Relaxed structures: I4/mmm Ba4As2O(001) on Ia-3 Y2O3(110)

6 cells of Ba4As2O(001) on 2 of Y2O3(110), with [010] along [001]; the film is strained by +3.0% and −2.9% in the plane and +0.1% along its normal. The learned potential PET-MAD placed the film on the substrate, for up to three pairs of terminations. DFT then relaxed up to 6 Å on each side of the interface, with the rest of the substrate held and the rest of the film rigid, and the same atoms of each slab alone.

The interface (36 As, 72 Ba, 138 O and 80 Y atoms), relaxed in r2SCAN+rVV10:
326
Lattice="6.1113 8.6428 0 -12.2227 8.6428 0 0 0 56" pbc="T T F"
O 0.858 4.26 6.607
O -2.197 12.902 6.607
O -8.394 10.981 6.67
O 0.773 10.981 6.67
O -2.515 5.924 6.826
Y -7.908 8.86 6.796
Y 1.259 8.86 6.796
O -5.571 14.566 6.826
O -6.718 6.985 6.868
O 2.449 6.985 6.868
Y 1.542 2.227 6.975
Y -4.557 6.529 7.002
Y 4.61 6.529 7.002
Y -1.514 10.87 6.975
Y -1.24 4.171 7.149
Y -4.295 12.814 7.149
O -0.659 1.963 7.178
O -9.955 8.663 7.214
O -0.788 8.663 7.214
O -3.715 10.606 7.178
Y -7.443 5.346 8.316
Y 1.724 5.346 8.316
O -5.128 5.229 8.593
Y -1.715 7.266 8.626
O -3.915 7.834 8.551
O 5.252 7.834 8.551
O -6.97 9.462 8.616
O 2.197 9.462 8.616
O -8.183 13.872 8.593
Y -4.771 15.909 8.626
Y -7.813 11.641 8.706
Y 1.353 11.641 8.706
O -2.564 3.384 8.848
O -0.466 5.402 8.85
O -5.62 12.027 8.848
O -3.521 14.044 8.85
O 2.087 3.109 8.893
O -0.969 11.751 8.893
Y -1.69 1.26 8.954
Y -4.746 9.903 8.954
O -7.11 6.441 10.338
O 2.057 6.441 10.338
O -9.899 8.544 10.263
O -0.732 8.544 10.263
Y -4.788 6.633 10.383
Y 4.379 6.633 10.383
O -0.462 2.312 10.53
O -3.517 10.955 10.53
Y -1.515 4.332 10.602
Y -7.643 8.645 10.616
Y 1.524 8.645 10.616
Y -4.57 12.975 10.602
O -2.58 6.342 10.664
O -5.636 14.985 10.664
Y -10.487 10.668 10.833
Y -1.32 10.668 10.833
O -8.169 10.855 10.834
O 0.998 10.855 10.834
O -5.371 8.72 10.926
O 3.796 8.72 10.926
Y -10.496 7.422 12.223
Y -1.329 7.422 12.223
O -2.583 3.242 12.302
O -5.117 5.587 12.311
O -5.638 11.884 12.302
O -8.173 14.229 12.311
O -0.473 5.26 12.384
O -3.529 13.903 12.384
Y -1.329 1.361 12.466
O 2.061 3.468 12.549
Y -7.441 5.683 12.466
Y 1.726 5.683 12.466
Y -4.385 10.004 12.466
O -0.994 12.111 12.549
O -8.306 7.841 12.621
O 0.861 7.841 12.621
O -11.361 9.449 12.63
O -2.194 9.449 12.63
Y -4.782 3.381 12.709
Y -7.838 12.024 12.709
O -5.25 8.638 14.018
O 3.917 8.638 14.018
Y -1.726 4.462 14.094
O -2.329 6.713 14.099
Y -4.782 13.105 14.094
O -5.385 15.356 14.099
Y 1.528 2.161 14.337
Y -4.583 6.482 14.337
Y 4.583 6.482 14.337
O -8.44 10.482 14.256
O 0.727 10.482 14.256
Y -1.528 10.803 14.337
O -0.727 2.482 14.419
O -3.782 11.125 14.419
O -6.838 6.251 14.575
O 2.329 6.251 14.575
Y -7.441 8.502 14.581
Y 1.726 8.502 14.581
O -3.917 4.326 14.657
O -6.973 12.969 14.657
Y -1.329 0.94 15.965
O 2.194 3.515 16.045
Y -4.385 9.583 15.965
O -0.862 12.158 16.045
O -0.862 5.123 16.053
O -11.228 9.496 16.126
O -2.061 9.496 16.126
O -3.917 13.766 16.053
Y -1.726 7.282 16.209
Y -7.838 11.603 16.209
Y 1.329 11.603 16.209
Y -4.782 15.924 16.209
O -8.694 7.704 16.291
O 0.473 7.704 16.291
O -4.05 7.377 16.364
O 5.117 7.377 16.364
O -6.584 9.722 16.372
O 2.583 9.722 16.372
Y -7.838 5.542 16.452
Y 1.329 5.542 16.452
O -0.994 2.119 17.842
Y 1.329 2.301 17.837
O -3.782 4.231 17.761
O -4.05 10.761 17.842
Y -1.726 10.944 17.837
O -6.838 12.874 17.761
O -6.584 6.624 17.998
O 2.583 6.624 17.998
Y -1.528 4.321 18.08
Y -7.639 8.643 18.08
Y 1.528 8.643 18.08
Y -4.583 12.964 18.08
O -8.694 10.661 18.161
O 0.473 10.661 18.161
Y -4.385 6.342 18.323
O -2.061 6.524 18.318
Y -7.441 14.984 18.323
O -5.117 15.167 18.318
O 0.727 4.412 18.399
O -2.329 13.055 18.399
Y -4.383 3.099 19.74
Y -7.441 11.744 19.703
O -8.729 7.565 19.751
O 0.491 7.559 19.846
O -6.574 9.575 19.848
O -11.242 9.903 19.81
O -2.031 9.864 19.783
Y -7.425 5.698 19.879
O 2.573 9.574 19.911
Y -4.372 9.994 19.934
Y -1.342 1.359 19.959
Y 1.73 5.671 20.006
O -4.04 7.794 19.999
O -5.247 12.14 20.035
O -2.185 3.535 20.132
O -5.25 5.131 20.095
O 5.099 7.783 20.053
O -8.312 13.771 20.133
Y -1.719 7.685 20.178
Y -4.813 16.349 20.175
O -2.094 12.898 21.379
Y -7.848 8.778 21.535
O -8.504 10.996 21.523
O 0.858 4.296 21.604
Y 1.355 8.774 21.674
O 0.778 11.031 21.655
O -5.374 14.826 21.72
O -2.387 6.19 21.768
Y -4.632 6.531 21.812
O -6.876 6.805 21.81
Y -1.483 10.779 21.822
Y 1.495 2.135 21.858
Y -4.364 12.83 21.945
Y -7.649 15.082 21.911
O 2.325 6.789 22.007
O -3.72 10.566 22.039
O -0.765 1.877 22.101
Y -1.367 4.194 22.142
O -10.019 8.613 22.221
O -0.848 8.633 22.228
Y -1.367 13.842 23.2
O -5.746 11.979 23.289
O -6.898 9.41 23.39
O -5.224 5.226 23.506
O -4.038 7.917 23.49
Y 1.709 5.139 23.577
Y -1.863 7.366 23.621
Y -7.802 11.538 23.577
O -8.246 13.705 23.561
O -3.453 13.994 23.62
Y -4.63 15.802 23.613
O 5.377 7.713 23.654
O 2.119 9.444 23.745
O -2.556 3.299 23.785
O -0.541 5.58 23.834
Y -4.946 9.992 23.793
O -1.071 11.713 23.808
Y 1.289 11.741 23.799
Y 4.289 9.728 23.878
O -10.135 11.542 23.876
Ba -5.358 6.954 25.52
Ba -7.244 14.647 25.698
Ba -1.596 4.436 25.916
Ba -2.507 11.957 25.938
Ba 1.203 8.728 26.103
Ba -10.132 10.379 26.109
As -9.389 6.949 26.489
As -2.196 8.141 26.516
As -6.297 11.095 26.504
As -1.174 1.07 26.697
As -5.225 3.779 26.735
As 1.859 5.38 26.672
Ba -7.747 8.917 28.698
Ba -4.765 13.304 28.687
O -2.714 11.823 28.752
Ba -3.728 6.05 28.943
O 1.328 8.88 28.896
Ba -4.277 9.661 28.89
Ba -3.221 2.433 29.021
Ba -7.312 5.383 29.025
Ba 3.439 7.492 29.006
Ba -8.258 12.485 29.042
Ba 0.368 3.2 29.101
Ba -0.191 6.743 29.051
Ba -11.343 8.166 29.059
O -9.842 10.338 29.062
Ba -0.675 10.401 29.092
O -1.715 4.582 29.248
O -5.758 7.467 29.27
O -6.801 14.65 29.26
As -1.184 0.993 31.309
As -5.258 3.874 31.309
As 1.872 5.315 31.309
As -9.332 6.755 31.309
As -2.202 8.196 31.309
As -6.277 11.077 31.309
Ba -1.695 4.597 31.985
Ba -5.769 7.478 31.985
Ba 1.36 8.918 31.985
Ba -9.844 10.358 31.985
Ba -2.714 11.799 31.985
Ba -6.788 14.68 31.985
Ba -1.187 0.996 34.569
Ba -5.261 3.877 34.569
Ba 1.869 5.317 34.569
Ba -9.336 6.758 34.569
Ba -2.206 8.198 34.569
Ba -6.28 11.079 34.569
As -1.699 4.594 35.246
As -5.774 7.475 35.246
As 1.356 8.916 35.246
As -9.848 10.356 35.246
As -2.718 11.796 35.246
As -6.792 14.677 35.246
O -1.186 0.996 37.592
Ba -3.224 2.436 37.593
Ba 0.342 3.156 37.593
O -5.26 3.877 37.592
Ba -7.298 5.317 37.593
O 1.87 5.317 37.592
Ba -3.732 6.037 37.593
O -9.334 6.758 37.592
Ba -0.168 6.757 37.593
Ba 3.398 7.478 37.593
Ba -11.372 8.198 37.593
O -2.204 8.198 37.592
Ba -7.806 8.918 37.593
Ba -4.242 9.638 37.593
Ba -0.677 10.359 37.593
O -6.279 11.079 37.592
Ba -8.316 12.519 37.593
Ba -4.751 13.239 37.593
As -1.693 4.595 39.941
As -5.767 7.475 39.941
As 1.362 8.916 39.941
As -9.842 10.356 39.941
As -2.712 11.797 39.941
As -6.786 14.678 39.941
Ba -1.186 0.996 40.617
Ba -5.26 3.876 40.617
Ba 1.87 5.317 40.617
Ba -9.334 6.757 40.617
Ba -2.204 8.198 40.617
Ba -6.279 11.079 40.617
Ba -1.696 4.597 43.201
Ba -5.771 7.478 43.201
Ba 1.359 8.918 43.201
Ba -9.845 10.359 43.201
Ba -2.715 11.799 43.201
Ba -6.789 14.68 43.201
As -1.19 0.993 43.878
As -5.264 3.874 43.878
As 1.865 5.315 43.878
As -9.339 6.755 43.878
As -2.209 8.195 43.878
As -6.283 11.076 43.878
Ba 0.34 3.158 46.301
Ba -3.734 6.039 46.301
Ba 3.396 7.479 46.301
Ba -7.808 8.92 46.301
Ba -0.678 10.36 46.301
Ba -4.753 13.241 46.301
Ba -3.22 2.439 46.449
Ba -7.295 5.32 46.449
Ba -0.165 6.761 46.449
Ba -11.369 8.201 46.449
Ba -4.239 9.642 46.449
Ba -8.313 12.523 46.449
O -1.693 4.601 46.805
O -5.768 7.481 46.805
O 1.362 8.922 46.805
O -9.842 10.363 46.805
O -2.712 11.803 46.805
O -6.786 14.684 46.805
As -1.188 0.988 48.631
As -5.263 3.869 48.631
As 1.867 5.309 48.631
As -9.337 6.75 48.631
As -2.207 8.19 48.631
As -6.281 11.071 48.631
Ba -1.692 4.609 49.359
Ba -5.766 7.49 49.359
Ba 1.363 8.931 49.359
Ba -9.841 10.371 49.359
Ba -2.711 11.812 49.359
Ba -6.785 14.693 49.359

The strained slab of I4/mmm Ba4As2O(001) alone (36 As, 72 Ba and 18 O atoms), relaxed in r2SCAN+rVV10:
126
Lattice="6.1113 8.6428 0 -12.2227 8.6428 0 0 0 38.4" pbc="T T F"
Ba -1.653 4.611 7.488
Ba -5.839 7.351 7.488
Ba 1.347 8.864 7.489
Ba -9.782 10.428 7.49
Ba -2.619 11.898 7.487
Ba -6.845 14.583 7.488
As -5.292 3.875 8.137
As 1.887 5.283 8.129
As -1.191 0.98 8.18
As -9.278 6.697 8.155
As -2.156 8.143 8.179
As -6.327 11.09 8.166
O -1.683 4.577 10.035
O -5.769 7.446 10.033
O 1.367 8.892 10.035
O -9.832 10.346 10.039
O -2.697 11.789 10.033
O -6.788 14.652 10.035
Ba -3.294 2.47 10.316
Ba -11.313 8.14 10.28
Ba -4.264 9.64 10.255
Ba -7.259 5.276 10.426
Ba -0.08 6.68 10.371
Ba -8.356 12.532 10.407
Ba 0.282 3.042 10.503
Ba -3.671 6.09 10.495
Ba 3.469 7.549 10.501
Ba -7.793 8.907 10.502
Ba -0.722 10.261 10.498
Ba -4.752 13.208 10.499
As -1.181 0.971 12.912
As -5.255 3.852 12.912
As 1.874 5.293 12.912
As -9.33 6.733 12.912
As -2.2 8.174 12.912
As -6.274 11.054 12.912
Ba -1.693 4.574 13.588
Ba -5.767 7.455 13.588
Ba 1.363 8.896 13.588
Ba -9.841 10.336 13.588
Ba -2.711 11.777 13.588
Ba -6.785 14.658 13.588
Ba -1.184 0.974 16.172
Ba -5.259 3.854 16.172
Ba 1.871 5.295 16.172
Ba -9.333 6.735 16.172
Ba -2.203 8.176 16.172
Ba -6.277 11.057 16.172
As -1.697 4.572 16.849
As -5.771 7.453 16.849
As 1.359 8.893 16.849
As -9.845 10.334 16.849
As -2.715 11.774 16.849
As -6.79 14.655 16.849
O -1.183 0.974 19.195
Ba -3.221 2.414 19.196
Ba 0.345 3.134 19.197
O -5.257 3.855 19.195
Ba -7.295 5.295 19.196
O 1.873 5.295 19.195
Ba -3.73 6.015 19.197
O -9.332 6.736 19.195
Ba -0.165 6.735 19.196
Ba 3.4 7.455 19.197
Ba -11.37 8.175 19.196
O -2.202 8.176 19.195
Ba -7.804 8.896 19.197
Ba -4.24 9.616 19.196
Ba -0.674 10.336 19.197
O -6.276 11.057 19.195
Ba -8.314 12.497 19.196
Ba -4.748 13.217 19.197
As -1.69 4.572 21.544
As -5.765 7.453 21.544
As 1.365 8.894 21.544
As -9.839 10.334 21.544
As -2.709 11.775 21.544
As -6.783 14.655 21.544
Ba -1.183 0.973 22.22
Ba -5.258 3.854 22.22
Ba 1.872 5.295 22.22
Ba -9.332 6.735 22.22
Ba -2.202 8.176 22.22
Ba -6.276 11.056 22.22
Ba -1.694 4.575 24.804
Ba -5.768 7.456 24.804
Ba 1.362 8.896 24.804
Ba -9.842 10.336 24.804
Ba -2.712 11.777 24.804
Ba -6.787 14.658 24.804
As -1.187 0.971 25.481
As -5.262 3.852 25.481
As 1.868 5.292 25.481
As -9.336 6.733 25.481
As -2.206 8.173 25.481
As -6.28 11.054 25.481
Ba 0.343 3.136 27.904
Ba -3.731 6.016 27.904
Ba 3.398 7.457 27.904
Ba -7.806 8.897 27.904
Ba -0.676 10.338 27.904
Ba -4.75 13.219 27.904
Ba -3.218 2.417 28.052
Ba -7.292 5.298 28.052
Ba -0.162 6.739 28.052
Ba -11.366 8.179 28.052
Ba -4.236 9.62 28.052
Ba -8.311 12.501 28.052
O -1.691 4.578 28.408
O -5.765 7.459 28.408
O 1.365 8.9 28.408
O -9.839 10.34 28.408
O -2.709 11.781 28.408
O -6.784 14.662 28.408
As -1.186 0.966 30.234
As -5.26 3.846 30.234
As 1.87 5.287 30.234
As -9.334 6.727 30.234
As -2.204 8.168 30.234
As -6.279 11.049 30.234
Ba -1.69 4.587 30.962
Ba -5.764 7.468 30.962
Ba 1.366 8.909 30.962
Ba -9.838 10.349 30.962
Ba -2.708 11.79 30.962
Ba -6.782 14.67 30.962

The interface (36 As, 72 Ba, 138 O and 80 Y atoms), relaxed in r2SCAN+rVV10:
326
Lattice="6.1113 8.6428 0 -12.2227 8.6428 0 0 0 56" pbc="T T F"
O -5.24 5.138 6.74
Y 1.737 5.123 6.7
O -3.744 8.007 6.666
O 5.423 8.007 6.666
O -7.068 9.467 6.653
O 2.099 9.467 6.653
O -8.296 13.781 6.74
Y -1.319 13.765 6.7
O -0.431 5.522 6.862
Y -1.753 7.263 6.914
Y -7.842 11.571 6.901
Y 1.325 11.571 6.901
O -3.487 14.165 6.862
Y -4.809 15.906 6.914
O 2.05 3.072 6.986
O -2.675 3.271 7.048
O -1.006 11.714 6.986
O -5.731 11.913 7.048
Y -4.915 9.826 7.074
Y 4.252 9.826 7.074
Y -4.772 6.605 8.278
Y 4.395 6.605 8.278
O -9.924 8.548 8.278
O -0.757 8.548 8.278
O -7.128 6.404 8.409
O 2.039 6.404 8.409
Y -1.496 4.283 8.529
Y -4.552 12.926 8.529
O -0.489 2.272 8.563
Y -7.665 8.625 8.596
Y 1.502 8.625 8.596
O -3.545 10.914 8.563
O -2.563 6.33 8.685
O -5.618 14.972 8.685
O -5.429 8.737 8.932
O 3.738 8.737 8.932
Y -10.536 10.656 8.881
Y -1.369 10.656 8.881
O -8.204 10.816 8.924
O 0.963 10.816 8.924
O -2.573 3.25 10.343
O -5.1 5.609 10.322
Y -1.328 7.403 10.295
O -5.628 11.893 10.343
O -8.156 14.252 10.322
Y -4.384 16.046 10.295
O -0.473 5.261 10.426
O -3.529 13.904 10.426
Y -1.347 1.367 10.506
Y -7.439 5.679 10.525
Y 1.728 5.679 10.525
Y -4.403 10.01 10.506
O 2.052 3.471 10.592
O -1.004 12.114 10.592
Y -4.769 3.394 10.746
O -8.332 7.836 10.668
O 0.835 7.836 10.668
O -11.372 9.431 10.681
O -2.205 9.431 10.681
Y -7.825 12.037 10.746
Y -1.726 4.462 12.132
O -2.329 6.713 12.137
O -5.25 8.638 12.056
O 3.917 8.638 12.056
Y -4.782 13.105 12.132
O -5.385 15.356 12.137
O -8.44 10.482 12.293
O 0.727 10.482 12.293
Y 1.528 2.161 12.375
Y -4.583 6.482 12.375
Y 4.583 6.482 12.375
Y -1.528 10.803 12.375
O -0.727 2.482 12.456
O -3.782 11.125 12.456
O -6.838 6.251 12.613
O 2.329 6.251 12.613
Y -7.441 8.502 12.618
Y 1.726 8.502 12.618
O -3.917 4.326 12.694
O -6.973 12.969 12.694
Y -1.329 0.94 14.003
Y -4.385 9.583 14.003
O 2.194 3.515 14.082
O -0.862 5.123 14.091
O -0.862 12.158 14.082
O -3.917 13.766 14.091
Y -1.726 7.282 14.246
O -11.228 9.496 14.163
O -2.061 9.496 14.163
Y -7.838 11.603 14.246
Y 1.329 11.603 14.246
Y -4.782 15.924 14.246
O -8.694 7.704 14.329
O 0.473 7.704 14.329
O -4.05 7.377 14.401
O 5.117 7.377 14.401
O -6.584 9.722 14.41
O 2.583 9.722 14.41
Y -7.838 5.542 14.489
Y 1.329 5.542 14.489
O -3.782 4.231 15.798
O -6.838 12.874 15.798
O -0.994 2.119 15.879
Y 1.329 2.301 15.874
O -4.05 10.761 15.879
Y -1.726 10.944 15.874
O -6.584 6.624 16.036
O 2.583 6.624 16.036
Y -1.528 4.321 16.117
Y -7.639 8.643 16.117
Y 1.528 8.643 16.117
Y -4.583 12.964 16.117
O -8.694 10.661 16.198
O 0.473 10.661 16.198
O 0.727 4.412 16.436
Y -4.385 6.342 16.36
O -2.061 6.524 16.355
O -2.329 13.055 16.436
Y -7.441 14.984 16.36
O -5.117 15.167 16.355
Y -4.385 3.101 17.745
Y -7.441 11.743 17.745
O -8.694 7.563 17.825
O 0.473 7.563 17.825
O -11.228 9.908 17.833
O -2.061 9.908 17.833
O -6.584 9.582 17.906
O 2.583 9.582 17.906
Y -1.329 1.361 17.988
Y -7.441 5.683 17.988
Y 1.726 5.683 17.988
Y -4.385 10.004 17.988
O -2.194 3.52 18.144
O -4.05 7.79 18.071
O 5.117 7.79 18.071
O -5.25 12.163 18.144
O -5.25 5.128 18.152
Y -10.893 7.703 18.232
Y -1.726 7.703 18.232
O -8.306 13.77 18.152
Y -7.87 8.794 19.54
O -2.177 12.945 19.506
O 0.841 4.347 19.591
O 0.748 11.028 19.629
O -8.488 11.067 19.585
Y 1.334 8.791 19.656
O -2.314 6.162 19.821
O -5.382 14.8 19.774
Y 1.509 2.176 19.878
Y -4.569 6.469 19.871
Y 4.577 6.495 19.878
O -6.828 6.825 19.908
Y -1.513 10.787 19.858
O 2.333 6.809 19.967
O -3.771 10.588 20.014
Y -4.35 12.82 20.038
O -0.744 1.922 20.12
Y -1.326 4.178 20.12
O -0.862 8.636 20.228
O -10.036 8.654 20.203
Y -7.374 5.252 21.441
O -6.992 9.51 21.394
Y 1.747 5.316 21.576
O -3.944 7.819 21.599
O 5.274 7.806 21.634
O -5.1 5.193 21.666
O 2.172 9.447 21.659
Y -7.833 11.666 21.691
O -8.179 13.866 21.687
Y -4.79 15.872 21.748
Y -1.764 7.288 21.841
Y 1.347 11.617 21.767
O -5.624 12.048 21.779
O -3.474 13.996 21.849
O 2.081 3.092 21.916
O -2.535 3.362 21.902
Y -4.782 9.846 21.86
O -0.933 11.702 21.85
O -0.472 5.412 22.002
Y 4.415 9.838 22.076
O -3.392 10.942 23.058
O -7.142 6.537 23.164
Y -7.684 8.608 23.206
O -9.948 8.516 23.335
Y 4.485 6.611 23.447
Y -4.941 6.786 23.398
Y -4.404 12.842 23.386
O 2.106 6.403 23.544
O -0.844 8.589 23.45
O -5.542 14.747 23.546
O -0.391 2.299 23.617
Y -1.529 4.321 23.575
O -2.763 6.189 23.644
Y 1.523 8.681 23.74
O -5.584 8.913 23.731
Y -1.373 10.69 23.732
O -8.095 10.788 23.712
Y -10.365 10.568 23.809
O 3.781 8.681 23.89
O 0.918 10.967 23.857
Ba -4.007 15.566 25.512
Ba -2.136 7.596 25.698
Ba -6.296 10.489 25.685
Ba -1.301 1.041 25.916
Ba 1.851 5.446 25.921
Ba -5.024 3.663 26.047
As -2.804 11.853 26.225
As -5.573 7.16 26.54
As -7.103 14.544 26.504
As -1.668 4.382 26.578
As 1.226 8.678 26.696
As -10.032 10.101 26.655
Ba -1.291 13.853 28.571
Ba -4.314 9.393 28.772
Ba -8.389 12.289 28.757
O 0.75 12.317 28.828
Ba -0.841 10.206 28.92
Ba -4.815 13.018 28.924
Ba 0.278 2.969 29.028
Ba -0.247 6.572 28.974
Ba -7.903 8.692 29.024
Ba -5.381 16.603 28.955
Ba -3.81 5.833 29.078
Ba 3.337 7.267 29.055
O -6.344 10.844 29.073
Ba 2.762 10.803 29.077
O 1.821 5.134 29.162
O -2.281 8.007 29.227
O 4.86 9.476 29.191
O -3.326 15.192 29.217
As -1.776 4.392 31.256
As -5.85 7.273 31.256
As 1.28 8.713 31.256
As -9.925 10.154 31.256
As -2.795 11.594 31.256
As -6.869 14.475 31.256
Ba 1.787 5.114 31.933
Ba -2.288 7.995 31.933
Ba 4.842 9.436 31.933
Ba -6.362 10.876 31.933
Ba 0.768 12.316 31.933
Ba -3.306 15.197 31.933
Ba -1.779 4.394 34.516
Ba -5.854 7.275 34.516
Ba 1.276 8.716 34.516
Ba -9.928 10.156 34.516
Ba -2.798 11.597 34.516
Ba -6.872 14.478 34.516
As 1.782 5.112 35.194
As -2.292 7.993 35.194
As 4.838 9.433 35.194
As -6.366 10.874 35.194
As 0.764 12.314 35.194
As -3.31 15.195 35.194
Ba 0.258 2.954 37.541
O -1.778 4.395 37.54
Ba -3.816 5.834 37.541
Ba -0.25 6.555 37.541
O -5.852 7.276 37.54
Ba 3.314 7.275 37.541
Ba -7.89 8.715 37.541
O 1.278 8.716 37.54
Ba -4.325 9.436 37.541
O -9.926 10.156 37.54
Ba -0.76 10.156 37.541
Ba 2.805 10.876 37.541
O -2.797 11.597 37.54
Ba -8.399 12.317 37.541
Ba -4.834 13.037 37.541
Ba -1.269 13.757 37.541
O -6.871 14.478 37.54
Ba -5.343 16.638 37.541
As 1.789 5.112 39.889
As -2.285 7.993 39.889
As 4.844 9.434 39.889
As -6.36 10.874 39.889
As 0.77 12.314 39.889
As -3.304 15.195 39.889
Ba -1.778 4.394 40.565
Ba -5.852 7.275 40.565
Ba 1.277 8.715 40.565
Ba -9.927 10.156 40.565
Ba -2.797 11.596 40.565
Ba -6.871 14.477 40.565
Ba 1.786 5.115 43.149
Ba -2.289 7.995 43.149
Ba 4.841 9.436 43.149
Ba -6.363 10.876 43.149
Ba 0.767 12.317 43.149
Ba -3.307 15.198 43.149
As -1.782 4.392 43.826
As -5.857 7.273 43.826
As 1.273 8.713 43.826
As -9.931 10.153 43.826
As -2.801 11.594 43.826
As -6.875 14.475 43.826
Ba -0.252 6.556 46.249
Ba -4.326 9.437 46.249
Ba 2.804 10.878 46.249
Ba -8.4 12.318 46.249
Ba -1.271 13.759 46.249
Ba -5.345 16.64 46.249
Ba 0.262 2.957 46.397
Ba -3.813 5.838 46.397
Ba 3.317 7.278 46.397
Ba -7.887 8.719 46.397
Ba -0.757 10.159 46.397
Ba -4.831 13.04 46.397
O 1.789 5.118 46.753
O -2.286 7.999 46.753
O 4.844 9.44 46.753
O -6.36 10.88 46.753
O 0.77 12.32 46.753
O -3.304 15.201 46.753
As -1.781 4.386 48.578
As -5.855 7.267 48.578
As 1.275 8.708 48.578
As -9.929 10.148 48.578
As -2.799 11.588 48.578
As -6.874 14.469 48.578
Ba 1.79 5.127 49.307
Ba -2.284 8.008 49.307
Ba 4.845 9.448 49.307
Ba -6.359 10.889 49.307
Ba 0.771 12.329 49.307
Ba -3.303 15.21 49.307
